Relaxed structures from a DFT study of Ir(CH2CHCH2)3 adsorbed on Al/Ir-terminated IrAl(110) precovered with 2.8 CH2CHCH2 per nm²

They can include metastable forms and reference structures, such as a clean host or a free molecule. Learned potentials proposed many of the starting structures, and made any amorphous part.

A slab (Al56C15H25Ir56), relaxed in rev-vdW-DF2 with the first 56 atoms held:
152
Lattice="14.7277 0 0 -4.9092 12.1497 0 0 0 25" pbc="T T F"
Al 3.682 0 6
Al 11.046 0 6
Ir 1.227 0.868 6
Ir 8.591 0.868 6
Al 6.137 1.736 6
Al 13.5 1.736 6
Ir 3.682 2.603 6
Ir 11.046 2.603 6
Al 1.227 3.471 6
Al 8.591 3.471 6
Ir -1.227 4.339 6
Ir 6.137 4.339 6
Al 3.682 5.207 6
Al 11.046 5.207 6
Ir 1.227 6.075 6
Ir 8.591 6.075 6
Al -1.227 6.943 6
Al 6.137 6.943 6
Ir 3.682 7.811 6
Ir 11.046 7.811 6
Al 1.227 8.678 6
Al 8.591 8.678 6
Ir -1.227 9.546 6
Ir 6.137 9.546 6
Al -3.682 10.414 6
Al 3.682 10.414 6
Ir 1.227 11.282 6
Ir 8.591 11.282 6
Al 0 0 8.126
Al 7.364 0 8.126
Ir 4.909 0.868 8.126
Ir 12.273 0.868 8.126
Al 2.455 1.736 8.126
Al 9.819 1.736 8.126
Ir 0 2.603 8.126
Ir 7.364 2.603 8.126
Al 4.909 3.471 8.126
Al 12.273 3.471 8.126
Ir 2.455 4.339 8.126
Ir 9.819 4.339 8.126
Al 0 5.207 8.126
Al 7.364 5.207 8.126
Ir -2.455 6.075 8.126
Ir 4.909 6.075 8.126
Al 2.455 6.943 8.126
Al 9.819 6.943 8.126
Ir 0 7.811 8.126
Ir 7.364 7.811 8.126
Al -2.455 8.678 8.126
Al 4.909 8.678 8.126
Ir 2.455 9.546 8.126
Ir 9.819 9.546 8.126
Al 0 10.414 8.126
Al 7.364 10.414 8.126
Ir -2.455 11.282 8.126
Ir 4.909 11.282 8.126
Ir 8.607 0.836 10.2
Ir 1.234 0.862 10.22
Al 6.141 1.738 10.235
Ir 3.659 2.645 10.22
Ir 11.076 2.561 10.219
Ir -1.21 4.309 10.202
Ir 6.11 4.367 10.199
Al 11.045 5.207 10.239
Ir 1.232 6.063 10.222
Ir 8.56 6.118 10.219
Ir 3.682 7.819 10.221
Ir 11.019 7.836 10.2
Ir 6.142 9.543 10.222
Ir -1.239 9.555 10.222
Ir 1.256 11.242 10.218
Ir 8.589 11.287 10.22
Al 3.697 0.007 10.28
Al 11.053 -0.001 10.284
Al 13.493 1.733 10.307
Al 1.231 3.474 10.285
Al 8.591 3.473 10.257
Al 3.676 5.207 10.311
Al -1.246 6.931 10.271
Al 6.136 6.95 10.285
Al 1.233 8.675 10.285
Al 8.586 8.672 10.307
Al -3.677 10.421 10.28
Al 3.676 10.415 10.307
Ir 4.954 0.909 12.265
Ir 7.331 2.589 12.257
Ir 9.853 4.367 12.255
Ir 12.236 6.048 12.271
Al 14.689 0.049 12.36
Al 2.506 1.681 12.366
Al 9.755 1.822 12.378
Ir 0.061 2.612 12.387
Al 7.419 5.127 12.375
Al -0.064 5.277 12.373
Ir 4.946 6.136 12.394
Al 2.493 6.895 12.36
Ir 0.05 7.838 12.382
Al -2.413 8.59 12.36
Al 4.873 8.732 12.371
Ir 9.857 9.597 12.388
Al 7.397 10.364 12.366
Al -0.016 10.497 12.356
Ir 4.968 11.303 12.388
Al 7.384 0.023 12.466
Ir 12.223 0.851 12.475
Al 4.924 3.489 12.457
Al 12.284 3.48 12.457
Ir 2.413 4.314 12.482
Al 9.831 6.951 12.46
Ir 7.331 7.773 12.476
Ir 2.413 9.54 12.48
Ir -2.474 11.237 12.465
C 11.169 0.72 14.51
C 0.316 3.093 14.492
C 1.318 4.194 14.503
C 5.535 6.183 14.492
C 6.876 6.836 14.512
C 0.408 8.189 14.492
C 1.359 9.333 14.518
C 10.384 9.735 14.494
C -2.967 10.307 14.497
C 5.227 11.795 14.492
C 12.56 0.42 14.605
C 2.718 3.952 14.629
C 7.02 8.253 14.6
C 2.769 9.139 14.614
C -2.725 11.711 14.6
H 10.841 1.716 14.836
H 0.949 5.184 14.804
H 7.721 6.22 14.848
H 6.121 8.831 14.85
H -2.162 9.634 14.819
H 0.959 10.305 14.838
H 1.33 0.194 14.868
H 3.038 2.94 14.907
H -0.632 3.406 14.95
H 5.58 5.175 14.927
H 3.113 8.129 14.869
H 7.919 11.538 14.863
H 4.285 12.136 14.944
H 13.229 1.166 15.039
H 0.698 2.209 15.026
H 3.347 4.739 15.048
H 0.855 7.298 14.964
H -0.532 8.413 15.014
H 7.934 8.66 15.037
H 10.357 8.745 14.971
H 3.38 9.934 15.045
H 9.682 10.403 15.015
H 5.579 10.903 15.033
H -1.777 12.054 15.018
H 4.796 6.778 15.052

A slab (Al56C15H25Ir56), relaxed in rev-vdW-DF2 with the first 56 atoms held:
152
Lattice="14.7277 0 0 -4.9092 12.1497 0 0 0 25" pbc="T T F"
Al 3.682 0 6
Al 11.046 0 6
Ir 1.227 0.868 6
Ir 8.591 0.868 6
Al 6.137 1.736 6
Al 13.5 1.736 6
Ir 3.682 2.603 6
Ir 11.046 2.603 6
Al 1.227 3.471 6
Al 8.591 3.471 6
Ir -1.227 4.339 6
Ir 6.137 4.339 6
Al 3.682 5.207 6
Al 11.046 5.207 6
Ir 1.227 6.075 6
Ir 8.591 6.075 6
Al -1.227 6.943 6
Al 6.137 6.943 6
Ir 3.682 7.811 6
Ir 11.046 7.811 6
Al 1.227 8.678 6
Al 8.591 8.678 6
Ir -1.227 9.546 6
Ir 6.137 9.546 6
Al -3.682 10.414 6
Al 3.682 10.414 6
Ir 1.227 11.282 6
Ir 8.591 11.282 6
Al 0 0 8.126
Al 7.364 0 8.126
Ir 4.909 0.868 8.126
Ir 12.273 0.868 8.126
Al 2.455 1.736 8.126
Al 9.819 1.736 8.126
Ir 0 2.603 8.126
Ir 7.364 2.603 8.126
Al 4.909 3.471 8.126
Al 12.273 3.471 8.126
Ir 2.455 4.339 8.126
Ir 9.819 4.339 8.126
Al 0 5.207 8.126
Al 7.364 5.207 8.126
Ir -2.455 6.075 8.126
Ir 4.909 6.075 8.126
Al 2.455 6.943 8.126
Al 9.819 6.943 8.126
Ir 0 7.811 8.126
Ir 7.364 7.811 8.126
Al -2.455 8.678 8.126
Al 4.909 8.678 8.126
Ir 2.455 9.546 8.126
Ir 9.819 9.546 8.126
Al 0 10.414 8.126
Al 7.364 10.414 8.126
Ir -2.455 11.282 8.126
Ir 4.909 11.282 8.126
Ir 8.607 0.839 10.203
Ir 1.198 0.901 10.198
Al 6.136 1.734 10.24
Ir 3.657 2.649 10.22
Ir 11.049 2.591 10.221
Ir -1.23 4.352 10.222
Ir 6.11 4.365 10.199
Ir 1.231 6.063 10.221
Ir 8.58 6.084 10.221
Ir 3.679 7.814 10.221
Ir 11.075 7.77 10.219
Ir -1.209 9.511 10.198
Ir 6.141 9.541 10.22
Al -3.677 10.418 10.233
Ir 1.257 11.24 10.22
Ir 8.569 11.323 10.22
Al 3.68 0.002 10.259
Al 11.049 0.002 10.284
Al 13.492 1.734 10.307
Al 1.231 3.475 10.286
Al 8.57 3.459 10.27
Al 3.675 5.206 10.311
Al 11.049 5.204 10.284
Al -1.234 6.944 10.306
Al 6.141 6.949 10.28
Al 1.237 8.678 10.285
Al 8.606 8.685 10.278
Al 3.674 10.413 10.307
Ir 4.933 0.898 12.255
Ir 7.319 2.579 12.272
Ir 9.865 9.588 12.263
Ir -2.487 11.259 12.255
Al 2.493 1.65 12.388
Al 9.75 1.805 12.374
Ir 0.047 2.634 12.388
Al 12.307 3.421 12.351
Ir 9.862 4.365 12.38
Al 7.4 5.122 12.355
Al -0.02 5.275 12.361
Ir 4.949 6.139 12.393
Al 2.488 6.896 12.369
Al 9.806 7.025 12.353
Ir 0.053 7.843 12.389
Al 4.868 8.732 12.362
Al 7.414 10.36 12.361
Al -0.062 10.502 12.383
Ir 4.972 11.295 12.388
Al 0.017 0.017 12.47
Al 7.368 0.012 12.46
Ir 12.226 0.846 12.48
Al 4.914 3.478 12.456
Ir 2.422 4.314 12.487
Ir 12.245 6.054 12.48
Ir 7.348 7.767 12.46
Al -2.435 8.697 12.466
Ir 2.403 9.539 12.476
C 11.174 0.714 14.509
C 0.409 2.978 14.501
C 1.338 4.138 14.523
C 10.216 4.706 14.491
C 11.138 5.872 14.509
C 5.524 6.24 14.491
C 6.883 6.856 14.493
C 0.363 8.263 14.501
C 1.37 9.36 14.522
C 5.229 11.79 14.49
C 12.566 0.415 14.61
C 2.75 3.984 14.639
C -2.178 5.72 14.631
C 7.078 8.267 14.588
C 2.768 9.095 14.602
H 10.844 1.707 14.843
H 0.909 5.105 14.822
H 7.707 6.213 14.83
H 10.707 6.841 14.799
H 3.065 8.068 14.847
H 6.203 8.876 14.846
H 3.131 2.995 14.915
H -1.815 4.728 14.922
H 5.54 5.242 14.949
H 1.018 10.346 14.853
H 7.939 11.536 14.863
H 4.288 12.131 14.943
H 13.234 1.162 15.042
H 0.873 2.088 14.953
H -0.529 3.193 15.031
H 10.688 3.826 14.957
H 3.331 4.812 15.049
H 9.272 4.906 15.014
H 4.805 6.871 15.037
H 0.747 7.366 15.014
H -0.578 8.572 14.977
H 8.013 8.644 15.009
H 3.422 9.854 15.036
H 5.582 10.898 15.032
H -1.596 6.541 15.052

A slab (Al56C15H25Ir56), relaxed in rev-vdW-DF2 with the first 56 atoms held:
152
Lattice="14.7277 0 0 -4.9092 12.1497 0 0 0 25" pbc="T T F"
Al 3.682 0 6
Al 11.046 0 6
Ir 1.227 0.868 6
Ir 8.591 0.868 6
Al 6.137 1.736 6
Al 13.5 1.736 6
Ir 3.682 2.603 6
Ir 11.046 2.603 6
Al 1.227 3.471 6
Al 8.591 3.471 6
Ir -1.227 4.339 6
Ir 6.137 4.339 6
Al 3.682 5.207 6
Al 11.046 5.207 6
Ir 1.227 6.075 6
Ir 8.591 6.075 6
Al -1.227 6.943 6
Al 6.137 6.943 6
Ir 3.682 7.811 6
Ir 11.046 7.811 6
Al 1.227 8.678 6
Al 8.591 8.678 6
Ir -1.227 9.546 6
Ir 6.137 9.546 6
Al -3.682 10.414 6
Al 3.682 10.414 6
Ir 1.227 11.282 6
Ir 8.591 11.282 6
Al 0 0 8.126
Al 7.364 0 8.126
Ir 4.909 0.868 8.126
Ir 12.273 0.868 8.126
Al 2.455 1.736 8.126
Al 9.819 1.736 8.126
Ir 0 2.603 8.126
Ir 7.364 2.603 8.126
Al 4.909 3.471 8.126
Al 12.273 3.471 8.126
Ir 2.455 4.339 8.126
Ir 9.819 4.339 8.126
Al 0 5.207 8.126
Al 7.364 5.207 8.126
Ir -2.455 6.075 8.126
Ir 4.909 6.075 8.126
Al 2.455 6.943 8.126
Al 9.819 6.943 8.126
Ir 0 7.811 8.126
Ir 7.364 7.811 8.126
Al -2.455 8.678 8.126
Al 4.909 8.678 8.126
Ir 2.455 9.546 8.126
Ir 9.819 9.546 8.126
Al 0 10.414 8.126
Al 7.364 10.414 8.126
Ir -2.455 11.282 8.126
Ir 4.909 11.282 8.126
Ir 8.614 0.831 10.198
Ir 1.232 0.861 10.219
Al 6.142 1.738 10.233
Ir 3.659 2.643 10.221
Ir 11.082 2.566 10.22
Ir -1.209 4.308 10.199
Ir 6.109 4.367 10.197
Al 11.045 5.207 10.24
Ir 1.234 6.061 10.224
Ir 8.56 6.116 10.221
Ir 3.673 7.819 10.222
Ir 11.02 7.835 10.202
Ir 6.144 9.538 10.223
Ir -1.238 9.552 10.22
Ir 1.262 11.248 10.22
Ir 8.58 11.287 10.22
Al 3.697 0.004 10.279
Al 11.051 0.003 10.285
Al 13.499 1.729 10.309
Al 1.232 3.472 10.285
Al 8.592 3.469 10.259
Al 3.676 5.205 10.307
Al -1.247 6.93 10.272
Al 6.137 6.949 10.285
Al 1.229 8.679 10.285
Al 8.588 8.668 10.306
Al -3.677 10.419 10.28
Al 3.679 10.409 10.306
Ir 4.958 0.899 12.261
Ir 7.326 2.584 12.257
Ir 9.854 4.353 12.256
Ir 12.243 6.032 12.273
Al 14.695 0.043 12.36
Al 2.51 1.676 12.364
Al 9.748 1.801 12.387
Ir 0.076 2.605 12.39
Al 7.424 5.122 12.378
Al -0.059 5.269 12.362
Ir 4.955 6.119 12.392
Al 2.51 6.897 12.361
Ir 0.041 7.849 12.382
Al -2.409 8.582 12.373
Al 4.877 8.725 12.363
Ir 9.871 9.578 12.387
Al 7.421 10.365 12.358
Al -0.024 10.479 12.356
Ir 4.958 11.316 12.388
Al 7.386 0.018 12.471
Ir 12.241 0.843 12.483
Al 4.924 3.481 12.457
Al 12.284 3.469 12.453
Ir 2.412 4.319 12.482
Al 9.836 6.939 12.463
Ir 7.334 7.78 12.477
Ir 2.425 9.523 12.485
Ir -2.473 11.236 12.463
C 0.309 3.137 14.486
C 1.353 4.2 14.504
C 5.484 6.237 14.5
C 6.852 6.824 14.514
C 0.499 8.062 14.49
C 1.893 8.585 14.516
C 10.341 9.806 14.498
C -2.992 10.327 14.503
C 5.398 11.554 14.5
C 6.802 12.039 14.521
C 12.04 1.271 14.634
C 2.743 3.897 14.613
C 7.067 8.23 14.613
C 2.173 9.979 14.623
C -2.697 11.719 14.602
H 1.031 5.195 14.837
H 7.669 6.161 14.827
H 2.676 7.883 14.837
H -2.213 9.618 14.818
H 7.568 11.31 14.824
H 9.624 0.142 14.947
H 1.384 0.237 14.87
H 11.236 1.962 14.91
H 3.025 2.869 14.873
H -0.632 3.497 14.925
H 6.199 8.842 14.882
H 1.339 10.645 14.881
H 13.014 1.54 15.044
H 0.643 2.246 15.042
H 3.405 4.649 15.046
H 5.475 5.241 14.964
H 4.767 6.886 15.029
H 0.4 7.102 15.015
H 8.005 8.588 15.04
H -0.195 8.778 14.959
H 10.268 8.836 15.007
H 9.655 10.52 14.985
H 5.287 10.602 15.036
H -1.733 12.029 15.011
H 3.126 10.294 15.05

A slab (Al56C15H25Ir56), relaxed in rev-vdW-DF2 with the first 56 atoms held:
152
Lattice="14.7277 0 0 -4.9092 12.1497 0 0 0 25" pbc="T T F"
Al 3.682 0 6
Al 11.046 0 6
Ir 1.227 0.868 6
Ir 8.591 0.868 6
Al 6.137 1.736 6
Al 13.5 1.736 6
Ir 3.682 2.603 6
Ir 11.046 2.603 6
Al 1.227 3.471 6
Al 8.591 3.471 6
Ir -1.227 4.339 6
Ir 6.137 4.339 6
Al 3.682 5.207 6
Al 11.046 5.207 6
Ir 1.227 6.075 6
Ir 8.591 6.075 6
Al -1.227 6.943 6
Al 6.137 6.943 6
Ir 3.682 7.811 6
Ir 11.046 7.811 6
Al 1.227 8.678 6
Al 8.591 8.678 6
Ir -1.227 9.546 6
Ir 6.137 9.546 6
Al -3.682 10.414 6
Al 3.682 10.414 6
Ir 1.227 11.282 6
Ir 8.591 11.282 6
Al 0 0 8.126
Al 7.364 0 8.126
Ir 4.909 0.868 8.126
Ir 12.273 0.868 8.126
Al 2.455 1.736 8.126
Al 9.819 1.736 8.126
Ir 0 2.603 8.126
Ir 7.364 2.603 8.126
Al 4.909 3.471 8.126
Al 12.273 3.471 8.126
Ir 2.455 4.339 8.126
Ir 9.819 4.339 8.126
Al 0 5.207 8.126
Al 7.364 5.207 8.126
Ir -2.455 6.075 8.126
Ir 4.909 6.075 8.126
Al 2.455 6.943 8.126
Al 9.819 6.943 8.126
Ir 0 7.811 8.126
Ir 7.364 7.811 8.126
Al -2.455 8.678 8.126
Al 4.909 8.678 8.126
Ir 2.455 9.546 8.126
Ir 9.819 9.546 8.126
Al 0 10.414 8.126
Al 7.364 10.414 8.126
Ir -2.455 11.282 8.126
Ir 4.909 11.282 8.126
Ir 1.239 0.861 10.22
Ir 8.561 0.91 10.219
Ir 3.672 2.611 10.225
Ir 11.06 2.593 10.224
Ir -1.199 4.312 10.199
Ir 6.136 4.33 10.221
Ir 1.26 6.033 10.222
Ir 8.585 6.077 10.221
Al -1.227 6.943 10.238
Ir 3.71 7.785 10.198
Ir 11.023 7.844 10.2
Ir 6.166 9.508 10.217
Ir -1.264 9.582 10.221
Al 3.676 10.413 10.233
Ir 1.206 11.321 10.2
Ir 8.584 11.292 10.221
Al 6.143 1.737 10.309
Al 13.496 1.73 10.28
Al 1.232 3.481 10.307
Al 8.588 3.475 10.285
Al 3.682 5.202 10.284
Al 11.064 5.222 10.274
Al 6.141 6.949 10.306
Al 1.225 8.681 10.258
Al 8.588 8.67 10.285
Al -3.679 10.42 10.306
Al -1.232 12.147 10.286
Al 6.119 12.144 10.278
Ir -2.411 6.108 12.271
Ir -0.038 7.795 12.253
Ir 2.491 9.561 12.254
Ir 4.852 11.247 12.265
Al -4.876 12.106 12.35
Ir 4.862 0.824 12.394
Al 9.83 1.659 12.352
Al 2.401 1.782 12.36
Ir -0.052 2.571 12.387
Al 4.944 3.424 12.362
Al 12.226 3.566 12.361
Ir 9.76 4.334 12.384
Al 7.325 5.263 12.362
Ir 4.872 6.028 12.386
Al 9.892 6.897 12.38
Al 2.394 7.026 12.375
Ir 9.762 9.521 12.389
Al 0.072 10.345 12.385
Al 7.289 10.468 12.355
Ir 12.286 0.907 12.466
Ir 7.401 2.627 12.479
Ir 2.493 4.365 12.48
Al -0.01 5.207 12.463
Ir 7.391 7.849 12.479
Al -2.468 8.677 12.464
Al 4.89 8.664 12.466
Ir -2.424 11.312 12.483
Al 2.427 12.131 12.482
C 2.996 0.067 14.525
C 4.382 0.612 14.501
C 12.819 1.83 14.502
C -0.509 2.33 14.497
C 8.487 2.771 14.503
C 9.474 3.886 14.487
C 2.958 5.363 14.506
C 4.325 5.955 14.492
C 7.931 8.763 14.53
C 9.328 9.271 14.502
C 12.497 0.444 14.61
C 7.085 3.009 14.619
C 2.75 3.957 14.623
C 7.641 7.371 14.614
C -2.167 10.816 14.614
H 8.857 1.783 14.812
H 12.052 2.551 14.812
H 2.136 6.025 14.808
H 7.15 9.465 14.85
H 2.205 0.75 14.864
H 3.619 3.354 14.908
H 6.775 4.024 14.895
H 8.478 6.71 14.868
H 4.333 6.957 14.944
H 10.025 8.545 14.95
H -1.321 10.164 14.86
H 8.403 11.918 14.891
H 11.526 0.156 15.018
H 0.169 1.605 14.977
H 4.446 1.572 15.028
H -0.422 3.297 15.011
H 10.415 3.611 14.981
H 9.074 4.774 14.997
H 5.038 5.313 15.03
H 6.686 7.058 15.039
H 9.427 10.226 15.036
H -3.114 10.48 15.037
H 0.182 12.06 14.967
H 6.461 2.226 15.05
H 1.811 3.6 15.05

A slab (Al56C24H40Ir57), relaxed in rev-vdW-DF2 with the first 56 atoms held:
177
Lattice="14.7277 0 0 -4.9092 12.1497 0 0 0 27.5" pbc="T T F"
Al 3.682 0 6
Al 11.046 0 6
Ir 1.227 0.868 6
Ir 8.591 0.868 6
Al 6.137 1.736 6
Al 13.5 1.736 6
Ir 3.682 2.603 6
Ir 11.046 2.603 6
Al 1.227 3.471 6
Al 8.591 3.471 6
Ir -1.227 4.339 6
Ir 6.137 4.339 6
Al 3.682 5.207 6
Al 11.046 5.207 6
Ir 1.227 6.075 6
Ir 8.591 6.075 6
Al -1.227 6.943 6
Al 6.137 6.943 6
Ir 3.682 7.811 6
Ir 11.046 7.811 6
Al 1.227 8.678 6
Al 8.591 8.678 6
Ir -1.227 9.546 6
Ir 6.137 9.546 6
Al -3.682 10.414 6
Al 3.682 10.414 6
Ir 1.227 11.282 6
Ir 8.591 11.282 6
Al 0 0 8.126
Al 7.364 0 8.126
Ir 4.909 0.868 8.126
Ir 12.273 0.868 8.126
Al 2.455 1.736 8.126
Al 9.819 1.736 8.126
Ir 0 2.603 8.126
Ir 7.364 2.603 8.126
Al 4.909 3.471 8.126
Al 12.273 3.471 8.126
Ir 2.455 4.339 8.126
Ir 9.819 4.339 8.126
Al 0 5.207 8.126
Al 7.364 5.207 8.126
Ir -2.455 6.075 8.126
Ir 4.909 6.075 8.126
Al 2.455 6.943 8.126
Al 9.819 6.943 8.126
Ir 0 7.811 8.126
Ir 7.364 7.811 8.126
Al -2.455 8.678 8.126
Al 4.909 8.678 8.126
Ir 2.455 9.546 8.126
Ir 9.819 9.546 8.126
Al 0 10.414 8.126
Al 7.364 10.414 8.126
Ir -2.455 11.282 8.126
Ir 4.909 11.282 8.126
Ir 1.238 0.865 10.22
Ir 8.578 0.863 10.249
Ir 3.685 2.595 10.197
Ir 11.046 2.598 10.199
Ir 6.15 4.323 10.222
Ir -1.236 4.354 10.223
Ir 1.25 6.048 10.203
Ir 8.581 6.077 10.223
Ir 3.703 7.778 10.198
Ir 11.052 7.807 10.226
Al 1.231 8.677 10.233
Ir -1.253 9.585 10.219
Ir 6.14 9.551 10.248
Ir 1.198 11.305 10.202
Ir 8.594 11.282 10.205
Al 6.137 1.736 10.28
Al 13.515 1.746 10.278
Al 1.23 3.47 10.301
Al 8.589 3.457 10.289
Al 3.676 5.201 10.286
Al 11.053 5.213 10.27
Al -1.205 6.946 10.283
Al 6.142 6.945 10.284
Al 8.585 8.669 10.293
Al -3.68 10.423 10.28
Al 3.672 10.398 10.288
Al -1.238 12.142 10.305
Al 6.127 12.145 10.278
Al 14.686 0.057 12.348
Al 9.812 1.801 12.346
Al 12.333 3.415 12.344
Al 4.858 3.503 12.341
Ir 0.063 7.837 12.272
Ir 2.406 9.503 12.276
Al 7.429 10.363 12.35
Ir 4.937 0.892 12.381
Ir 12.235 0.866 12.367
Al 2.479 1.725 12.394
Ir 0.04 2.62 12.411
Ir 2.451 4.324 12.389
Ir 9.873 4.385 12.38
Al 7.417 5.141 12.352
Al 0.016 5.256 12.414
Ir 4.943 6.087 12.375
Al 9.784 6.991 12.352
Al -2.371 8.633 12.351
Al 4.82 8.694 12.375
Ir 9.862 9.579 12.387
Al 2.472 12.045 12.366
Ir 7.333 2.553 12.484
Ir 12.252 6.046 12.45
Al 2.474 6.932 12.488
Ir 7.325 7.761 12.488
Al 0.012 10.415 12.49
Ir -2.486 11.251 12.479
Ir 4.97 11.288 12.473
C 11.964 0.536 14.483
C 5.312 1.159 14.499
C 6.722 1.612 14.521
C 10.437 4.509 14.479
C 11.802 5.119 14.481
C 5.35 6.245 14.495
C 6.755 6.718 14.515
C 10.284 9.821 14.501
C -3.042 10.31 14.526
C 6.141 11.52 14.492
C 0.134 2.853 14.596
C 7.1 2.981 14.631
C 2.267 4.274 14.614
C 11.984 6.534 14.574
C 7.062 8.105 14.635
C -2.736 11.698 14.616
C 4.728 11.659 14.625
H 7.45 0.853 14.825
H 12.626 4.479 14.823
H 0.234 5.007 14.752
H 7.528 5.992 14.806
H 11.103 7.127 14.845
H -2.268 9.596 14.84
H 6.593 10.567 14.784
H 1.344 0.214 14.879
H 9.295 0.508 14.921
H 4.639 1.908 14.949
H 2.898 3.432 14.94
H 6.311 3.686 14.914
H 2.735 5.219 14.926
H 6.216 8.736 14.932
H 5.19 0.2 15.021
H 12.924 0.322 14.972
H 11.509 1.416 14.964
H 0.662 1.974 14.989
H -0.887 2.802 15.005
H 10.439 3.52 14.961
C 0.836 4.111 15.034
H 9.717 5.153 15.011
H 5.213 5.282 15.003
H -1.811 6.923 14.989
H 4.675 6.983 14.956
H 10.17 8.867 15.033
H 9.602 10.557 14.958
H -1.781 11.998 15.048
H 8.078 3.224 15.053
H 8.014 8.405 15.078
H 4.148 10.844 15.066
H 0.943 6.821 15.832
H 2.425 1.752 16.647
H -1.109 5.63 16.733
C 0.914 6.431 16.856
Ir 1.398 4.373 17.087
H 3.048 6.648 17.229
C 1.779 2.266 17.364
C -0.232 5.754 17.374
H 0.845 1.737 17.585
C 2.094 6.332 17.665
C 2.403 3.04 18.407
H -0.451 5.786 18.444
H 3.488 3.156 18.477
H 2.022 6.479 18.746
C 1.519 3.817 19.206
H 0.534 3.42 19.468
H 1.939 4.521 19.928

A slab (Al56C24H40Ir57), relaxed in rev-vdW-DF2 with the first 56 atoms held:
177
Lattice="14.7277 0 0 -4.9092 12.1497 0 0 0 27.5" pbc="T T F"
Al 3.682 0 6
Al 11.046 0 6
Ir 1.227 0.868 6
Ir 8.591 0.868 6
Al 6.137 1.736 6
Al 13.5 1.736 6
Ir 3.682 2.603 6
Ir 11.046 2.603 6
Al 1.227 3.471 6
Al 8.591 3.471 6
Ir -1.227 4.339 6
Ir 6.137 4.339 6
Al 3.682 5.207 6
Al 11.046 5.207 6
Ir 1.227 6.075 6
Ir 8.591 6.075 6
Al -1.227 6.943 6
Al 6.137 6.943 6
Ir 3.682 7.811 6
Ir 11.046 7.811 6
Al 1.227 8.678 6
Al 8.591 8.678 6
Ir -1.227 9.546 6
Ir 6.137 9.546 6
Al -3.682 10.414 6
Al 3.682 10.414 6
Ir 1.227 11.282 6
Ir 8.591 11.282 6
Al 0 0 8.126
Al 7.364 0 8.126
Ir 4.909 0.868 8.126
Ir 12.273 0.868 8.126
Al 2.455 1.736 8.126
Al 9.819 1.736 8.126
Ir 0 2.603 8.126
Ir 7.364 2.603 8.126
Al 4.909 3.471 8.126
Al 12.273 3.471 8.126
Ir 2.455 4.339 8.126
Ir 9.819 4.339 8.126
Al 0 5.207 8.126
Al 7.364 5.207 8.126
Ir -2.455 6.075 8.126
Ir 4.909 6.075 8.126
Al 2.455 6.943 8.126
Al 9.819 6.943 8.126
Ir 0 7.811 8.126
Ir 7.364 7.811 8.126
Al -2.455 8.678 8.126
Al 4.909 8.678 8.126
Ir 2.455 9.546 8.126
Ir 9.819 9.546 8.126
Al 0 10.414 8.126
Al 7.364 10.414 8.126
Ir -2.455 11.282 8.126
Ir 4.909 11.282 8.126
Ir 1.236 0.862 10.225
Ir 8.579 0.877 10.223
Ir 3.671 2.61 10.22
Ir 11.076 2.561 10.22
Ir -1.205 4.301 10.2
Ir 6.141 4.333 10.22
Al 11.05 5.206 10.229
Ir 1.263 6.037 10.22
Ir 8.567 6.115 10.219
Ir 3.699 7.781 10.2
Ir 11.018 7.841 10.196
Al 1.225 8.679 10.239
Ir 6.141 9.534 10.221
Ir -1.259 9.59 10.221
Ir 1.198 11.308 10.202
Ir 8.592 11.29 10.221
Al 6.143 1.743 10.282
Al 13.494 1.735 10.308
Al 1.232 3.474 10.288
Al 8.607 3.476 10.277
Al 3.681 5.202 10.31
Al -1.226 6.942 10.257
Al 6.139 6.944 10.284
Al 8.584 8.678 10.307
Al -3.681 10.421 10.285
Al 3.661 10.401 10.271
Al -1.23 12.143 10.308
Al 6.14 12.145 10.283
Ir 12.229 6.059 12.247
Ir 9.865 4.378 12.261
Ir 0.033 7.828 12.255
Ir 2.417 9.505 12.273
Al 14.693 0.054 12.359
Ir 4.965 0.904 12.391
Al 2.51 1.693 12.36
Al 9.808 1.814 12.361
Ir 0.042 2.648 12.397
Al 4.879 3.516 12.36
Al 7.418 5.144 12.368
Al -0.074 5.279 12.389
Ir 4.986 6.076 12.391
Al 9.828 6.96 12.442
Al -2.397 8.602 12.371
Al 4.846 8.738 12.369
Ir 9.86 9.6 12.395
Al 7.402 10.358 12.358
Ir 4.958 11.295 12.378
Al 2.498 12.052 12.364
Ir 12.229 0.844 12.474
Ir 7.36 2.55 12.469
Al 12.294 3.486 12.475
Ir 2.423 4.316 12.486
Al 2.463 6.942 12.452
Ir 7.324 7.781 12.48
Al 0.013 10.413 12.469
Ir -2.489 11.262 12.481
C 11.172 0.64 14.514
C 5.428 1.154 14.501
C 6.823 1.677 14.511
C 0.512 2.876 14.506
C 1.913 3.374 14.523
C 5.21 6.63 14.485
C 6.263 7.686 14.5
C 10.392 9.714 14.501
C -2.963 10.288 14.516
C 5.268 11.683 14.488
C 12.571 0.378 14.592
C 7.12 3.07 14.601
C 2.217 4.762 14.635
C 7.649 7.369 14.615
C -2.735 11.69 14.625
H 7.597 0.973 14.842
H 2.687 2.658 14.834
H 5.946 8.686 14.827
H -2.152 9.613 14.824
H 7.957 11.498 14.834
H 1.314 0.16 14.903
H 10.822 1.623 14.856
H 6.29 3.742 14.854
H 1.397 5.437 14.908
H 7.916 6.338 14.878
H 4.271 7.001 14.918
H 5.355 0.186 15.015
H 13.218 1.135 15.038
H 0.414 1.923 15.044
H 4.739 1.868 14.982
H 8.081 3.382 15.017
H -0.17 3.609 14.961
H 3.185 5.053 15.043
H 5.535 5.741 15.05
H 8.32 8.115 15.045
H 10.374 8.721 14.97
H 9.683 10.368 15.031
H 5.666 10.782 14.981
H -1.79 12.036 15.047
H 4.329 11.955 14.989
H 12.304 3.851 15.256
H -2.874 7.112 15.317
H -1.064 6.884 15.368
H 10.38 5.512 15.464
C -1.992 6.955 15.942
C 12.107 3.588 16.301
C 10.275 5.168 16.497
H 12.625 2.697 16.668
C 10.839 3.921 16.866
H 9.389 5.521 17.032
C -1.93 7.493 17.265
Ir 12.267 5.432 17.481
H 10.419 3.337 17.688
H -0.215 3.888 17.742
H -0.955 7.736 17.701
H 10.657 7.656 17.686
H 0.377 5.628 17.791
C -0.418 4.919 18.042
C 11.646 7.462 18.105
H 12.436 3.278 19.194
C -1.223 5.177 19.194
H -2.966 7.747 19.154
C 12.363 4.348 19.413
H -1.079 6.09 19.781
H 11.678 4.605 20.224
